Relaxed surfaces of Nb2Al7Zn (Amm2)

Miller indices refer to the conventional cell with roughly a = 3.9 Å, b = 3.9 Å, c = 21.2 Å. A slab's termination, or an adsorbate's site, needn't be the most stable one. Unless it was free, the lattice is the bulk crystal's, which may come from another functional.

A (001) slab (7 Al, 2 Nb and 1 Zn atoms), relaxed in RPBE with the first 2 atoms held:
10
Lattice="3.8679 0 0 0 3.9357 0 0 0 23.4611" pbc="T T F"
Al 0 0 11.742
Al 1.934 1.968 11.738
Al 0 0 7.426
Al 1.934 1.968 7.421
Nb 1.934 0 9.537
Al 0 1.968 9.576
Al 1.934 0 13.939
Nb 0 1.968 13.868
Zn 0 0 16.023
Al 1.934 1.968 16.001

A (001) slab with H added as an adsorbate (28 Al, 1 H, 8 Nb and 4 Zn atoms), relaxed in RPBE with the first 24 atoms held:
41
Lattice="0 7.8714 0 -7.7358 -3.9357 0 0 0 23.4611" pbc="T T F"
Al -5.802 -1.968 6.211
Zn -3.868 0 6.188
Zn 0 0 6.188
Al -5.802 1.968 6.211
Al -1.934 1.968 6.211
Zn -3.868 3.936 6.188
Zn 0 3.936 6.188
Al -1.934 5.904 6.211
Nb -3.868 -1.968 8.343
Al -5.802 0 8.272
Al -1.934 0 8.272
Nb -3.868 1.968 8.343
Nb 0 1.968 8.343
Al -5.802 3.936 8.272
Al -1.934 3.936 8.272
Nb 0 5.904 8.343
Al -5.802 -1.968 10.473
Al -3.868 0 10.47
Al 0 0 10.47
Al -5.802 1.968 10.473
Al -1.934 1.968 10.473
Al -3.868 3.936 10.47
Al 0 3.936 10.47
Al -1.934 5.904 10.473
Al -7.723 -1.958 12.631
Nb -1.927 0.013 12.643
Al -7.727 1.959 12.593
Al -3.868 1.992 12.632
Nb -5.823 3.92 12.611
Nb -5.778 -0.011 12.723
Nb -1.936 3.955 12.729
Al -3.871 5.897 12.698
Al -7.731 -3.923 14.695
Al -5.798 -2.032 14.811
Al -7.712 -0.008 14.779
Al -3.782 0.048 14.823
Al -5.815 1.979 14.765
Al -1.929 1.995 14.772
Al -3.95 3.937 14.842
Al -1.887 5.969 14.81
H -2.931 -1.013 15.98

A (001) slab with H added as an adsorbate (28 Al, 1 H, 8 Nb and 4 Zn atoms), relaxed in RPBE with the first 24 atoms held:
41
Lattice="0 7.8714 0 -7.7358 -3.9357 0 0 0 23.4611" pbc="T T F"
Al -5.802 -1.968 6.171
Al -3.868 0 6.176
Al 0 0 6.176
Al -5.802 1.968 6.171
Al -1.934 1.968 6.171
Al -3.868 3.936 6.176
Al 0 3.936 6.176
Al -1.934 5.904 6.171
Al -3.868 -1.968 8.326
Nb -5.802 0 8.287
Nb -1.934 0 8.287
Al -3.868 1.968 8.326
Al 0 1.968 8.326
Nb -5.802 3.936 8.287
Nb -1.934 3.936 8.287
Al 0 5.904 8.326
Al -5.802 -1.968 10.488
Al -3.868 0 10.492
Al 0 0 10.492
Al -5.802 1.968 10.488
Al -1.934 1.968 10.488
Al -3.868 3.936 10.492
Al 0 3.936 10.492
Al -1.934 5.904 10.488
Nb -7.714 -1.968 12.636
Nb -3.89 -1.968 12.636
Nb -3.853 1.968 12.577
Nb -0.015 5.904 12.577
Al -1.934 0 12.656
Al -1.934 3.936 12.656
Al -5.802 0.021 12.796
Al -5.802 3.914 12.798
Zn -3.806 0.062 14.723
Al -1.878 1.968 14.721
Zn -3.804 3.873 14.724
Zn -0.062 3.998 14.723
Al -1.99 5.904 14.721
Zn -0.063 7.808 14.724
Al -5.802 1.968 14.823
Al -5.802 -1.97 14.855
H -5.802 -1.969 16.46

A (001) slab with N added as an adsorbate (28 Al, 1 N, 8 Nb and 4 Zn atoms), relaxed in RPBE with the first 24 atoms held:
41
Lattice="0 7.8714 0 -7.7358 -3.9357 0 0 0 23.4611" pbc="T T F"
Al -5.802 -1.968 6.211
Zn -3.868 0 6.188
Zn 0 0 6.188
Al -5.802 1.968 6.211
Al -1.934 1.968 6.211
Zn -3.868 3.936 6.188
Zn 0 3.936 6.188
Al -1.934 5.904 6.211
Nb -3.868 -1.968 8.343
Al -5.802 0 8.272
Al -1.934 0 8.272
Nb -3.868 1.968 8.343
Nb 0 1.968 8.343
Al -5.802 3.936 8.272
Al -1.934 3.936 8.272
Nb 0 5.904 8.343
Al -5.802 -1.968 10.473
Al -3.868 0 10.47
Al 0 0 10.47
Al -5.802 1.968 10.473
Al -1.934 1.968 10.473
Al -3.868 3.936 10.47
Al 0 3.936 10.47
Al -1.934 5.904 10.473
Al -3.868 -1.967 12.609
Al -3.867 1.968 12.609
Al 0 1.968 12.572
Al 0 5.903 12.555
Nb -5.789 0.014 12.689
Nb -1.947 -0.014 12.69
Nb -5.788 3.922 12.688
Nb -1.948 3.95 12.691
Al -7.735 -3.855 14.712
Al -5.858 -1.968 14.722
Al -1.878 1.967 14.725
Al 0.001 3.852 14.715
Al -3.868 0 14.814
Al -5.854 1.967 14.801
Al -3.868 3.935 14.815
Al -1.881 5.903 14.807
N 0 1.965 15.421

A (001) slab with N added as an adsorbate (28 Al, 1 N, 8 Nb and 4 Zn atoms), relaxed in RPBE with the first 24 atoms held:
41
Lattice="0 7.8714 0 -7.7358 -3.9357 0 0 0 23.4611" pbc="T T F"
Al -5.802 -1.968 6.211
Zn -3.868 0 6.188
Zn 0 0 6.188
Al -5.802 1.968 6.211
Al -1.934 1.968 6.211
Zn -3.868 3.936 6.188
Zn 0 3.936 6.188
Al -1.934 5.904 6.211
Nb -3.868 -1.968 8.343
Al -5.802 0 8.272
Al -1.934 0 8.272
Nb -3.868 1.968 8.343
Nb 0 1.968 8.343
Al -5.802 3.936 8.272
Al -1.934 3.936 8.272
Nb 0 5.904 8.343
Al -5.802 -1.968 10.473
Al -3.868 0 10.47
Al 0 0 10.47
Al -5.802 1.968 10.473
Al -1.934 1.968 10.473
Al -3.868 3.936 10.47
Al 0 3.936 10.47
Al -1.934 5.904 10.473
Al -7.728 -1.955 12.645
Nb -1.934 0 12.619
Al -7.728 1.954 12.644
Al -3.876 1.981 12.645
Al -3.876 5.89 12.644
Nb -5.8 -0.001 12.676
Nb -5.804 3.935 12.676
Nb -1.934 3.937 12.71
Al -5.799 -1.968 14.821
Al -7.688 0.001 14.834
Al -3.888 0.001 14.796
Al -5.804 1.968 14.821
Al -1.934 1.982 14.813
Al -7.716 3.937 14.796
Al -3.916 3.937 14.834
Al -1.934 5.89 14.818
N -1.934 0 15.148
